Relaxed structures from a DFT study of interstitial H near the interface of SiO2 on Si0.75Ge0.25(001) strained to Si

They can include metastable forms and reference structures, such as a clean host or a free molecule. Learned potentials proposed many of the starting structures, and made any amorphous part.

A periodic cell (Ge40H13O138Si226, charge +1), relaxed in HSE06:
417
Lattice="10.8886 10.8886 0 -10.8886 10.8886 0 0.5327 0.1803 30.2467" pbc="T T T"
O 2.812 8.247 0.129
O -8.065 8.195 0.168
O -2.525 2.737 0.259
O -2.552 13.596 0.263
Si 1.476 7.392 0.413
Si -6.947 9.316 0.635
Si 3.964 9.36 0.642
Si -6.387 14.936 0.638
Si 4.409 15.016 0.635
Si 1.666 17.988 0.602
Si -1.779 9.129 0.743
Si -9.591 12.16 0.707
Si 1.282 12.163 0.708
Si -1.726 20.003 0.75
Si -3.44 7.372 0.776
Si -3.616 12.44 0.757
Si 7.278 12.481 0.752
Si -1.435 14.667 0.843
Si -3.413 18.264 0.77
Si -1.432 3.82 0.855
H 2.083 5.994 1.045
Si 5.599 8.208 1.934
Si 2.827 16.312 1.855
Si -2.579 5.526 1.996
Si -5.307 8.201 1.952
Si 0.046 8.274 2.011
Si -8.062 10.915 1.979
Si 2.834 10.945 1.981
Si 5.695 13.666 2.043
Si -2.554 16.41 1.982
Si 0.103 19.092 1.971
Si 3.02 5.213 2.083
Si -2.593 10.855 2.112
Si 8.301 10.86 2.086
Si -5.158 13.612 2.089
Si 0.06 2.604 2.164
Si 0.066 13.501 2.178
Si -6.682 6.779 3.267
Si 4.253 6.822 3.311
Si -9.413 9.547 3.35
Si -6.669 12.271 3.332
Si 4.231 12.308 3.324
Si 1.517 14.961 3.317
Si 1.493 3.993 3.4
Si -3.896 4.149 3.411
Si -1.183 6.789 3.384
Si -4.027 9.542 3.41
Si 1.497 9.572 3.357
Si 6.865 9.561 3.401
Si -3.868 15.036 3.407
Si -1.178 17.697 3.379
Si -1.262 12.177 3.518
Si 9.619 12.175 3.513
Si -8.014 8.17 4.665
Si -2.577 8.188 4.717
Si 2.868 8.178 4.684
Si 2.886 13.653 4.715
Si -2.585 19.077 4.707
Si -2.574 2.757 4.781
Ge 0.155 5.414 4.78
Ge 0.131 10.831 4.846
Ge -5.366 10.901 4.797
Ge 5.519 10.919 4.782
Si -7.986 13.599 4.765
Si -2.564 13.643 4.793
Ge -5.325 16.325 4.768
Ge 0.154 16.3 4.757
Ge 5.535 16.343 4.75
Ge 0.128 21.711 4.834
Ge -3.935 6.835 6.15
Si -6.725 9.495 6.142
Si 4.17 9.514 6.142
Ge 1.542 17.717 6.136
Si -1.222 4.055 6.182
Ge 1.545 6.829 6.153
Si -1.266 9.48 6.191
Ge -9.372 12.253 6.182
Ge -3.95 12.294 6.181
Ge 1.531 12.288 6.155
Ge 6.937 12.297 6.18
Si -6.684 14.964 6.17
Si -1.21 14.951 6.178
Si 4.198 14.972 6.158
Ge -3.927 17.735 6.159
Si -1.273 20.369 6.185
Si -2.575 5.425 7.525
Si -5.337 8.195 7.531
Si 0.117 8.157 7.539
Si 5.547 8.2 7.532
Si -8.03 10.853 7.549
Si 2.855 10.874 7.536
Si 8.301 10.882 7.546
Si 5.552 13.65 7.549
Si -2.569 16.313 7.525
Si 2.878 16.333 7.547
Si 0.117 19.043 7.528
Si 0.129 2.725 7.566
Si 2.883 5.439 7.556
Si -2.585 10.883 7.55
Si -5.329 13.644 7.559
Si 0.133 13.618 7.562
Si 1.52 4.064 8.897
Si -1.235 6.791 8.881
Si 4.211 6.836 8.912
Si -3.964 9.532 8.894
Si 1.488 9.512 8.885
Si 6.924 9.535 8.894
Si -6.699 12.269 8.871
Si -1.246 12.262 8.914
Si 4.191 12.274 8.869
Si 9.637 12.259 8.917
Si -3.926 14.969 8.899
Si 1.523 14.957 8.895
Si 6.957 14.967 8.897
Si -1.232 17.683 8.879
Si 4.21 17.721 8.909
Si 1.483 20.388 8.89
Si -2.591 8.158 10.222
Si -2.591 19.047 10.22
Ge 0.123 5.408 10.271
Si 2.851 8.198 10.28
Ge -5.354 10.913 10.269
Ge 0.114 10.861 10.287
Ge 5.532 10.916 10.267
Si -8.002 13.621 10.273
Si -2.585 13.632 10.296
Si 2.886 13.625 10.272
Si 8.299 13.631 10.296
Ge -5.304 16.329 10.284
Ge 0.124 16.297 10.269
Ge 5.582 16.328 10.284
Si 2.851 19.08 10.282
Ge 0.113 21.747 10.287
Si -1.286 9.474 11.635
Si 9.602 9.473 11.636
Si -1.231 4.065 11.694
Ge -3.911 6.829 11.696
Ge 1.516 6.792 11.682
Si -6.723 9.569 11.672
Si 4.166 9.572 11.673
Ge -9.354 12.253 11.676
Ge -3.995 12.306 11.709
Ge 1.537 12.255 11.675
Ge 6.892 12.305 11.712
Si -6.663 14.957 11.681
Si -1.229 14.955 11.694
Si 4.225 14.956 11.683
Ge -3.909 17.719 11.697
Ge 1.516 17.677 11.685
Si 0.148 2.717 13.035
Si 0.047 8.113 13.009
Si -5.34 8.237 12.989
Si 5.55 8.237 12.988
Si -2.656 10.817 12.981
Si 8.232 10.816 12.982
Si 0.149 13.606 13.036
Si 0.047 19 13.009
Si -2.552 5.426 13.09
Si 2.92 5.423 13.064
Si -8.027 10.899 13.129
Si 2.861 10.901 13.13
Si -2.551 16.315 13.09
Si 2.919 16.309 13.068
Si -5.357 13.677 13.161
Si 5.53 13.676 13.164
Si -1.276 12.177 14.238
Si 9.613 12.176 14.239
Si 1.425 9.437 14.313
Si 1.425 20.324 14.314
Si 1.556 4.047 14.393
Si 4.264 6.886 14.361
Si -4.011 9.525 14.412
Si 6.877 9.524 14.414
Si 1.555 14.933 14.396
Si 4.263 17.775 14.362
Si -1.248 6.803 14.486
Si -3.912 15.023 14.493
Si 6.976 15.022 14.494
Si -1.248 17.691 14.487
Si -6.713 12.309 14.551
Si 4.175 12.309 14.554
Si 0.009 10.758 15.582
Si 10.899 10.758 15.582
Si 2.808 8.158 15.696
Si -2.512 13.535 15.681
Si 8.377 13.535 15.681
Si 2.808 19.047 15.698
Ge 0.205 5.41 15.789
Ge -5.119 5.748 15.833
Ge 5.772 5.749 15.834
Si -2.632 8.216 15.794
Si 8.257 8.214 15.796
Ge 0.205 16.298 15.79
Si 3.014 2.97 15.938
Ge -5.309 10.917 15.887
Ge 5.579 10.915 15.889
Si 3.011 13.856 15.944
O 1.063 0.892 16.306
O 1.061 11.781 16.307
Si -0.815 3.624 16.954
Si -0.817 14.513 16.957
Si 4.202 4.605 17.067
Si 1.81 6.572 17.104
Si -6.927 9.619 17.084
Si 3.961 9.614 17.085
Si -1.482 9.756 17.073
Si 9.407 9.755 17.074
Si -3.592 12.055 17.131
Si 7.296 12.053 17.13
Si 4.201 15.492 17.068
Si 1.809 17.46 17.105
Si 0.803 2.019 17.44
O 2.31 2.631 17.436
Si 0.799 12.905 17.445
O 2.307 13.517 17.442
Ge -3.96 7.185 17.498
Ge 6.932 7.182 17.504
O 3.021 5.605 17.629
O -2.523 10.91 17.624
O 8.366 10.909 17.623
O 3.02 16.493 17.63
H -7.861 10.55 17.771
H 3.027 10.544 17.774
H -1.26 4.008 18.304
O -5.87 14.873 18.328
H -1.267 14.899 18.305
O 5.016 14.871 18.329
O 1.092 7.216 18.412
O -0.901 8.963 18.385
O -4.086 12.916 18.424
O 6.8 12.913 18.422
O 1.089 18.102 18.412
O -0.903 19.85 18.385
Si -5.557 8.579 18.613
Si 5.331 8.574 18.615
O 0.305 1.251 18.771
O 0.298 12.132 18.772
O -3.347 4.48 19.134
Si -0.263 7.68 19.146
Si -4.576 14.302 19.096
Si 6.315 14.302 19.09
Si -0.263 18.569 19.15
O -1.303 6.427 19.179
O -3.351 15.37 19.152
O -1.305 17.316 19.192
Si -2.88 6.029 19.369
Si -2.881 16.918 19.384
O -4.964 9.868 19.457
O 5.92 9.867 19.454
O 4.75 7.549 19.764
O -6.146 7.554 19.757
Si 0.023 1.266 20.356
Si 0.024 12.15 20.359
O 0.15 8.16 20.632
O -5.065 14.001 20.588
O 5.837 14.008 20.588
O 0.155 19.055 20.631
O -1.562 12.097 20.734
O 9.324 12.092 20.721
O 0.655 2.631 20.909
O 0.668 13.513 20.903
O -3.143 6.328 20.954
Si -5.258 10.424 20.954
Si 5.63 10.426 20.95
O -10.196 10.803 20.961
O 0.689 10.796 20.965
O -6.256 11.688 21.016
O 4.641 11.696 21.012
O -3.142 17.22 20.971
O -7.645 13.871 21.247
O 3.255 13.881 21.239
Si -6.328 7.686 21.365
Si 4.564 7.69 21.371
Si -6.188 13.243 21.457
Si 4.71 13.251 21.454
O 1.588 4.985 21.65
Si 0.028 9.455 21.59
O -3.86 10.918 21.567
O 7.033 10.905 21.562
O 1.587 15.871 21.647
Si 0.038 20.349 21.589
O 3.045 7.279 21.729
O 3.041 18.168 21.724
Si 1.772 3.366 21.801
O -5.957 9.212 21.779
O 4.923 9.22 21.777
O -1.552 9.724 21.831
O 9.347 9.728 21.837
Si -2.304 11.155 21.836
Si 8.587 11.154 21.828
Si 1.781 14.253 21.796
O -5.362 6.691 22.18
O 5.532 6.707 22.2
Si -3.869 6.128 22.391
Si -3.869 17.017 22.408
Si 2.331 6.093 22.56
Si 2.328 16.982 22.556
O -3.902 4.576 22.868
O -3.917 15.461 22.871
O 0.75 9.173 22.997
O -5.684 13.431 22.985
O 5.214 13.437 22.982
O 0.77 20.069 22.99
O 1.512 2.842 23.304
O -2.152 11.836 23.285
O 8.73 11.85 23.271
O 1.527 13.72 23.296
O 3.47 5.269 23.362
O 3.469 16.162 23.356
O -3.17 6.992 23.569
O -3.169 17.859 23.602
O 1.345 6.721 23.667
O 1.339 17.61 23.66
Si -4.693 14.398 23.822
Si 6.204 14.406 23.82
H 1.964 3.254 24.043
H 1.974 14.133 24.038
Si 0.654 8.084 24.177
Si 0.661 18.98 24.17
O -0.866 7.742 24.517
O -0.866 18.658 24.498
Si -2.805 12.105 24.725
Si 8.087 12.11 24.716
O -3.685 13.458 24.659
O 7.208 13.465 24.662
Si 3.922 5.131 24.892
Si -2.319 7.231 24.92
O -5.562 15.239 24.901
O 5.334 15.253 24.891
Si 3.92 16.018 24.886
Si -2.302 18.129 24.937
O -3.712 10.82 25.162
O 7.182 10.824 25.155
O 1.356 8.662 25.495
O 2.747 15.107 25.548
O 1.361 19.552 25.489
O 2.742 4.24 25.569
O 4.069 6.581 25.572
O 4.051 17.466 25.571
O -2.212 5.816 25.72
O 9.324 12.344 25.733
O -1.581 12.346 25.754
O -2.159 16.733 25.762
O -2.948 8.377 25.886
O 7.952 8.389 25.897
O -5.46 8.843 25.958
O 5.441 8.844 25.98
Si -4.015 9.568 26.149
H -8.058 10.633 26.09
H 2.826 10.631 26.102
Si 6.885 9.579 26.154
O 0.749 2.725 26.411
O 0.749 13.597 26.387
Si -8.75 9.466 26.648
Si -6.359 7.678 26.654
Si 4.542 7.674 26.663
Si 2.139 9.46 26.654
Si 2.024 14.474 26.842
Si -0.745 2.249 26.862
Si 2.024 3.601 26.861
Si -0.741 13.144 26.866
O -1.556 3.618 27.207
Si -1.963 5.189 27.186
O -1.536 14.518 27.22
Si -1.921 16.098 27.228
O -7.656 8.421 27.274
O 3.236 8.414 27.277
O -7.785 13.548 27.603
O 3.099 13.528 27.586
O -3.972 10.19 27.654
O 6.925 10.217 27.652
O -5.595 15.049 27.672
O 5.264 15.068 27.658
O 1.611 4.816 27.841
O 5.374 6.844 27.794
O -5.509 6.859 27.777
O 1.09 9.96 27.79
O 1.611 15.688 27.812
O 1.084 20.87 27.766
O -0.747 6.041 27.872
O -0.717 16.932 27.949
O -3.311 5.374 28.044
O -5.533 12.339 27.973
O 5.359 12.367 27.986
O -0.536 12.093 28.095
O 10.335 12.09 28.09
O -3.294 16.272 28.06
Si -6.321 13.717 28.253
Si 4.55 13.737 28.257
Si -4.871 16.348 28.337
Si 5.999 16.358 28.329
Si 0.533 5.593 28.742
Si -4.739 11.132 28.72
Si 6.171 11.167 28.718
Si 0.13 10.787 28.792
Si 11.019 10.787 28.787
Si 0.576 16.435 28.793
O 1.309 6.885 29.378
O -0.974 9.765 29.418
O 9.926 9.764 29.42
O 1.388 17.626 29.521
H -3.165 7.296 29.589
O -5.778 10.213 29.555
O 5.138 10.243 29.564
H -3.172 18.2 29.588
O -3.674 11.847 29.698
O 7.243 11.882 29.684
O -6.449 13.997 29.85
O 4.399 14.039 29.843
O 0.031 4.609 29.905
O 0.032 15.364 29.864
O -5.121 16.25 29.95
O 5.765 16.27 29.937
H 2.384 2.405 29.992
H 2.366 13.273 29.971
O 0.958 11.232 30.105
O -9.927 11.262 30.086

A periodic cell (Ge40H13O138Si226, net moment 1 μB), relaxed in HSE06:
417
Lattice="10.8886 10.8886 0 -10.8886 10.8886 0 0.5327 0.1803 30.2467" pbc="T T T"
O 2.762 8.343 0.049
O -8.066 8.197 0.173
O -2.515 2.762 0.257
Si 1.505 7.334 0.332
O -2.539 13.587 0.263
Si -6.947 9.321 0.643
Si 3.932 9.374 0.612
Si 4.409 15.019 0.645
Si 1.664 17.993 0.611
Si -9.593 12.162 0.707
Si 1.283 12.18 0.722
Si 7.292 12.502 0.748
Si -6.381 14.934 0.664
Si -1.423 3.858 0.843
H 2.147 6.046 0.836
Si -3.427 7.38 0.784
Si -1.746 9.119 0.754
Si -3.6 12.427 0.768
Si -3.429 18.269 0.782
Si -1.736 20.005 0.757
Si -1.439 14.668 0.85
Si 5.566 8.21 1.925
Si 2.825 16.315 1.864
Si -2.572 5.54 2.013
Si -5.301 8.207 1.954
Si 0.089 8.241 1.962
Si -8.061 10.921 1.984
Si 2.833 10.95 1.984
Si 5.704 13.672 2.048
Si -2.562 16.411 1.986
Si 0.099 19.098 1.977
Si 0.068 2.631 2.149
Si -2.575 10.841 2.109
Si 8.299 10.87 2.088
Si -5.139 13.603 2.077
Si 3.119 5.115 2.193
Si 0.059 13.506 2.192
Si -6.678 6.785 3.269
Si 4.259 6.805 3.321
Si 1.49 9.558 3.339
Si -6.666 12.288 3.329
Si 4.233 12.311 3.323
Si 1.516 14.964 3.326
Si 1.508 3.989 3.408
Si -3.888 4.156 3.417
Si -1.158 6.81 3.373
Si -4.02 9.547 3.413
Si -9.412 9.553 3.353
Si 6.852 9.56 3.387
Si -3.876 15.038 3.411
Si -1.182 17.699 3.38
Si -1.264 12.174 3.526
Si 9.629 12.191 3.498
Si -8.012 8.174 4.667
Si -2.565 8.188 4.711
Si 2.875 8.181 4.672
Si 2.89 13.655 4.718
Si -2.59 19.083 4.705
Si -2.564 2.761 4.782
Ge 0.156 5.41 4.768
Ge 0.14 10.822 4.837
Ge -5.371 10.906 4.79
Ge 5.52 10.918 4.781
Si -7.995 13.6 4.769
Si -2.567 13.647 4.793
Ge -5.313 16.347 4.778
Ge 0.151 16.304 4.761
Ge 5.539 16.348 4.754
Ge 0.133 21.727 4.833
Ge -3.924 6.838 6.148
Ge 1.548 6.828 6.14
Si -6.719 9.496 6.144
Si 4.171 9.509 6.139
Ge 1.543 17.72 6.137
Si -1.211 4.058 6.182
Si -1.261 9.482 6.19
Ge -9.354 12.244 6.196
Ge -3.953 12.296 6.18
Ge 1.535 12.282 6.152
Ge 6.942 12.298 6.175
Si -1.208 14.95 6.181
Si -6.682 14.971 6.158
Si 4.201 14.975 6.16
Ge -3.906 17.732 6.175
Si -1.271 20.377 6.175
Si -2.569 5.422 7.525
Si 2.886 5.442 7.549
Si -5.331 8.194 7.53
Si 0.124 8.154 7.532
Si 5.555 8.2 7.53
Si -2.583 10.884 7.546
Si 2.862 10.872 7.535
Si 8.304 10.884 7.545
Si 5.558 13.65 7.547
Si -2.553 16.315 7.538
Si 2.88 16.335 7.549
Si 0.117 19.048 7.525
Si 0.136 2.721 7.565
Si -8.026 10.839 7.562
Si -5.332 13.649 7.553
Si 0.139 13.615 7.559
Si 1.525 4.066 8.893
Si -1.23 6.792 8.878
Si 4.213 6.837 8.907
Si -3.959 9.533 8.892
Si 1.491 9.511 8.881
Si 6.928 9.536 8.893
Si -6.695 12.269 8.87
Si -1.244 12.263 8.911
Si 4.195 12.275 8.867
Si 9.641 12.26 8.915
Si -3.924 14.969 8.896
Si 1.527 14.956 8.895
Si 6.961 14.967 8.897
Si -1.22 17.685 8.887
Si 4.214 17.721 8.909
Si 1.486 20.38 8.897
Si -2.587 8.158 10.22
Si -2.587 19.049 10.22
Ge 0.127 5.407 10.268
Si 2.855 8.199 10.277
Ge -5.35 10.914 10.268
Ge 0.118 10.86 10.283
Ge 5.537 10.917 10.267
Si -7.999 13.623 10.271
Si -2.582 13.633 10.294
Si 2.891 13.624 10.271
Si 8.303 13.63 10.297
Ge -5.302 16.331 10.281
Ge 0.133 16.298 10.274
Ge 5.585 16.327 10.284
Si 2.854 19.075 10.288
Ge 0.116 21.746 10.287
Si -1.282 9.474 11.633
Si 9.605 9.473 11.637
Si -1.227 4.066 11.693
Ge -3.908 6.829 11.694
Ge 1.519 6.793 11.68
Si -6.72 9.57 11.671
Si 4.17 9.572 11.671
Ge -9.351 12.254 11.674
Ge -3.99 12.305 11.709
Ge 1.539 12.255 11.673
Ge 6.896 12.305 11.713
Si -6.66 14.958 11.678
Si -1.226 14.956 11.693
Si 4.229 14.956 11.684
Ge -3.907 17.718 11.694
Ge 1.524 17.672 11.694
Si 0.151 2.717 13.035
Si 0.05 8.112 13.008
Si -5.337 8.236 12.988
Si 5.552 8.237 12.987
Si -2.651 10.817 12.981
Si 8.235 10.816 12.984
Si 0.152 13.605 13.034
Si 0.05 18.998 13.011
Si -2.549 5.426 13.089
Si 2.923 5.423 13.063
Si -8.025 10.9 13.128
Si 2.864 10.901 13.128
Si -2.549 16.315 13.089
Si 2.924 16.305 13.074
Si -5.354 13.678 13.159
Si 5.533 13.675 13.164
Si -1.271 12.176 14.239
Si 9.616 12.177 14.239
Si 1.427 9.437 14.313
Si 1.427 20.325 14.313
Si 1.558 4.048 14.392
Si 4.266 6.887 14.361
Si -4.008 9.525 14.41
Si 6.88 9.522 14.414
Si 1.557 14.929 14.399
Si 4.266 17.775 14.363
Si -1.246 6.803 14.485
Si -6.71 12.311 14.548
Si -3.909 15.023 14.493
Si 6.979 15.022 14.494
Si -1.246 17.69 14.489
Si 4.177 12.308 14.554
Si 0.012 10.757 15.584
Si 10.901 10.757 15.582
Si 2.809 8.157 15.696
Si -2.508 13.535 15.681
Si 8.379 13.534 15.682
Si 2.809 19.047 15.697
Ge 0.207 5.411 15.789
Ge -5.118 5.746 15.833
Ge 5.774 5.749 15.834
Si -2.632 8.215 15.794
Si 8.257 8.211 15.799
Ge 0.206 16.295 15.791
Si 3.017 2.971 15.937
Ge -5.306 10.919 15.883
Ge 5.581 10.913 15.888
Si 3.011 13.852 15.945
O 1.066 0.887 16.311
O 1.062 11.775 16.319
Si -0.812 3.624 16.954
Si -0.814 14.509 16.961
Si 4.204 4.606 17.067
Si 1.811 6.572 17.105
Si -6.926 9.623 17.078
Si 3.962 9.614 17.084
Si -1.482 9.755 17.073
Si 9.408 9.754 17.073
Si -3.589 12.055 17.129
Si 7.299 12.052 17.13
Si 4.201 15.491 17.067
Si 1.81 17.459 17.105
Si 0.806 2.019 17.439
O 2.313 2.631 17.436
O 2.31 13.515 17.446
Ge -3.963 7.185 17.497
Ge 6.93 7.181 17.507
Si 0.803 12.902 17.453
O 3.023 5.605 17.632
O -2.521 10.909 17.625
O 8.369 10.908 17.625
O 3.021 16.492 17.631
H 3.029 10.545 17.775
H -7.858 10.553 17.77
H -1.253 4.006 18.306
O -5.87 14.873 18.331
H -1.265 14.896 18.308
O 5.016 14.869 18.329
O 1.093 7.215 18.415
O -0.9 8.963 18.386
O -4.084 12.916 18.421
O 6.801 12.911 18.423
O 1.088 18.097 18.414
O -0.902 19.849 18.386
Si -5.562 8.579 18.608
Si 5.328 8.572 18.616
O 0.309 1.257 18.774
O 0.308 12.133 18.785
O -3.346 4.479 19.131
Si -0.263 7.679 19.147
Si -4.576 14.3 19.095
Si 6.316 14.301 19.089
Si -0.264 18.567 19.15
O -1.304 6.426 19.177
O -3.351 15.369 19.157
O -1.307 17.317 19.197
Si -2.882 6.029 19.365
Si -2.884 16.918 19.389
O -4.965 9.863 19.458
O 5.917 9.866 19.456
O -6.167 7.558 19.747
O 4.741 7.552 19.767
Si 0.024 1.268 20.357
Si 0.024 12.146 20.371
O 0.145 8.157 20.635
O -5.062 13.993 20.588
O 5.838 14.008 20.587
O 0.156 19.054 20.631
O -1.564 12.092 20.735
O 9.323 12.092 20.717
O 0.655 2.629 20.919
O -3.147 6.329 20.949
O 0.667 13.506 20.923
Si -5.262 10.419 20.954
Si 5.627 10.426 20.951
O -10.197 10.803 20.96
O 0.684 10.79 20.98
O -6.26 11.683 21.016
O 4.64 11.697 21.013
O -3.144 17.216 20.977
O -7.644 13.87 21.238
O 3.256 13.882 21.241
Si -6.341 7.683 21.356
Si 4.558 7.692 21.374
Si -6.189 13.239 21.455
Si 4.712 13.252 21.455
Si 0.019 9.447 21.599
O -3.866 10.916 21.568
O 7.031 10.907 21.559
Si 0.036 20.349 21.587
O 1.592 4.983 21.654
O 3.039 7.281 21.736
O 1.583 15.866 21.659
O 3.03 18.166 21.724
Si 1.777 3.364 21.805
O -5.963 9.205 21.777
O 4.919 9.222 21.779
O -1.563 9.719 21.83
O 9.344 9.728 21.83
Si -2.309 11.153 21.837
Si 8.586 11.155 21.825
Si 1.784 14.249 21.808
O -5.378 6.676 22.158
O 5.528 6.709 22.198
Si -3.881 6.129 22.382
Si -3.874 17.017 22.414
Si 2.33 6.093 22.568
Si 2.323 16.982 22.566
O -3.904 4.58 22.867
O -3.928 15.462 22.876
O 0.727 9.16 23.011
O -5.689 13.428 22.983
O 5.218 13.438 22.982
O 0.767 20.071 22.989
O 1.531 2.837 23.308
O -2.156 11.836 23.284
O 8.731 11.85 23.265
O 1.543 13.715 23.308
O 3.47 5.272 23.368
O 3.464 16.165 23.367
O -3.2 7.013 23.555
O -3.178 17.861 23.608
O 1.339 6.714 23.672
O 1.332 17.614 23.664
Si -4.703 14.396 23.826
Si 6.206 14.408 23.822
H 1.969 3.258 24.051
H 1.986 14.131 24.051
Si 0.632 8.066 24.19
Si 0.654 18.985 24.172
O -0.887 7.705 24.514
O -0.875 18.664 24.488
Si -2.807 12.105 24.727
Si 8.091 12.108 24.714
O -3.691 13.456 24.657
O 7.215 13.466 24.658
Si 3.915 5.133 24.902
Si -2.351 7.223 24.914
O -5.575 15.229 24.906
O 5.333 15.252 24.892
Si 3.918 16.016 24.898
Si -2.306 18.134 24.942
O 7.18 10.824 25.145
O -3.713 10.819 25.159
O 1.321 8.645 25.511
O 1.351 19.559 25.489
O 2.725 4.253 25.573
O 4.078 6.584 25.573
O 2.748 15.102 25.558
O 4.051 17.466 25.579
O -2.286 5.793 25.69
O 9.333 12.331 25.724
O -1.583 12.354 25.749
O -2.156 16.74 25.766
O -2.962 8.377 25.883
O 7.955 8.398 25.9
O -5.47 8.85 25.957
O 5.446 8.847 25.987
H -8.071 10.64 26.093
H 2.809 10.615 26.06
Si -4.024 9.573 26.152
Si 6.885 9.588 26.158
O 0.734 2.748 26.428
O 0.742 13.603 26.393
Si 2.123 9.46 26.649
Si -6.367 7.686 26.659
Si 4.541 7.679 26.67
Si -8.762 9.474 26.653
Si -0.756 2.249 26.864
Si 2.01 3.628 26.88
Si -0.749 13.15 26.871
Si 2.019 14.475 26.855
O -1.603 3.6 27.186
Si -2.004 5.173 27.157
O -1.545 14.525 27.218
Si -1.927 16.105 27.236
O -7.668 8.427 27.272
O 3.23 8.422 27.263
O 6.934 10.24 27.647
O 3.089 13.525 27.6
O -7.795 13.573 27.611
O -3.984 10.202 27.652
O -5.599 15.057 27.679
O 5.225 15.092 27.658
O 1.595 4.851 27.842
O -0.781 6.034 27.793
O 5.367 6.85 27.804
O -5.518 6.877 27.786
O 1.089 9.995 27.776
O 1.608 15.695 27.816
O 1.071 20.873 27.769
O -3.337 5.366 28.037
O -5.548 12.349 27.986
O 5.372 12.392 27.973
O -0.719 16.935 27.953
O -0.553 12.099 28.096
O 10.325 12.09 28.091
O -3.301 16.284 28.059
Si -6.332 13.732 28.272
Si 4.543 13.746 28.262
Si 5.979 16.368 28.335
Si -4.878 16.353 28.356
Si 0.498 5.663 28.704
Si -4.744 11.143 28.728
Si 6.182 11.194 28.716
Si 0.129 10.799 28.798
Si 11.007 10.788 28.796
Si 0.573 16.439 28.802
O 1.196 7.018 29.259
O -0.967 9.776 29.426
O 9.916 9.762 29.423
O 1.388 17.63 29.527
H -3.16 7.29 29.6
O -5.78 10.215 29.558
O 5.154 10.279 29.565
H -3.163 18.202 29.594
O -3.671 11.848 29.7
O 7.261 11.915 29.669
O 4.41 14.038 29.85
O -0.004 4.69 29.885
O -6.464 14.011 29.861
O 0.03 15.367 29.869
O 5.752 16.279 29.942
H 2.387 2.385 29.975
H 2.368 13.309 30.003
O -5.116 16.251 29.964
O -9.939 11.261 30.093
O 0.962 11.267 30.096
